Relaxed surfaces of NbTi4C4 (C2/m)

Miller indices refer to the conventional cell with roughly a = 10.2 Å, b = 3.1 Å, c = 7.5 Å, beta = 119.5°. A slab's termination, or an adsorbate's site, needn't be the most stable one. Unless it was free, the lattice is the bulk crystal's, which may come from another functional.

A (31-2) slab (16 C, 4 Nb and 16 Ti atoms), relaxed in RPBE:
36
Lattice="6.9228 0 0 -0.0269 6.9702 0 0 0 21.6227" pbc="T T F"
C 2.038 0.75 7.423
C 3.458 3.492 7.448
C 4.834 6.318 7.437
Ti 5.446 4.353 7.512
C 0.606 4.866 7.45
Ti 4.016 1.408 7.604
Ti 1.441 2.862 7.616
Nb 2.735 5.589 7.626
Ti 0.009 6.851 7.625
Ti 4.791 6.394 9.627
Nb 2.056 0.717 9.737
C 4.17 1.454 9.698
C 1.335 2.841 9.674
Ti 3.383 3.493 9.721
C 2.767 5.578 9.72
C 6.836 6.963 9.716
Ti 6.239 2.011 9.794
Ti 0.704 4.918 9.752
Ti 4.105 1.519 11.828
Ti 0.038 0.036 11.902
C 2.086 0.689 11.948
C 6.174 2.076 11.925
Nb 1.365 2.812 11.885
C 3.482 3.536 11.907
C 0.628 4.921 11.902
Ti 2.691 5.582 11.87
Ti 5.527 4.105 11.996
Ti 1.98 0.667 14.007
Ti 6.328 2.121 14.018
Ti 3.386 3.648 13.998
Nb 0.66 4.911 13.997
Ti 4.872 6.147 14.111
C 6.886 0.037 14.175
C 1.384 2.779 14.199
C 5.483 4.181 14.186
C 2.789 5.634 14.172

A (31-2) slab with O added as an adsorbate (16 C, 4 Nb, 1 O and 16 Ti atoms), relaxed in RPBE with the first 18 atoms held:
37
Lattice="6.9228 0 0 -0.0269 6.9702 0 0 0 21.6227" pbc="T T F"
C 2.038 0.75 6.173
C 3.458 3.492 6.198
C 0.606 4.866 6.2
C 4.834 6.318 6.187
Ti 5.446 4.353 6.262
Ti 4.016 1.408 6.354
Ti 1.441 2.862 6.366
Nb 2.735 5.589 6.376
Ti 0.009 6.851 6.375
C 4.17 1.454 8.448
C 1.335 2.841 8.424
Ti 4.791 6.394 8.377
Nb 2.056 0.717 8.487
Ti 6.239 2.011 8.544
Ti 3.383 3.493 8.471
Ti 0.704 4.918 8.502
C 2.767 5.578 8.47
C 6.836 6.963 8.466
Ti 0.052 0.035 10.648
Ti 4.104 1.524 10.614
Nb 1.356 2.817 10.636
Ti 2.689 5.572 10.617
C 2.09 0.69 10.7
C 6.171 2.081 10.678
C 3.478 3.532 10.665
Ti 5.524 4.136 10.725
C 0.633 4.926 10.667
Ti 2.074 0.704 12.731
Ti 6.237 2.077 12.74
Ti 3.416 3.587 12.738
O 4.148 1.393 12.841
Nb 0.647 4.919 12.755
Ti 4.825 6.246 12.82
C 6.898 0.031 12.901
C 1.36 2.791 12.928
C 5.477 4.222 12.887
C 2.777 5.611 12.901
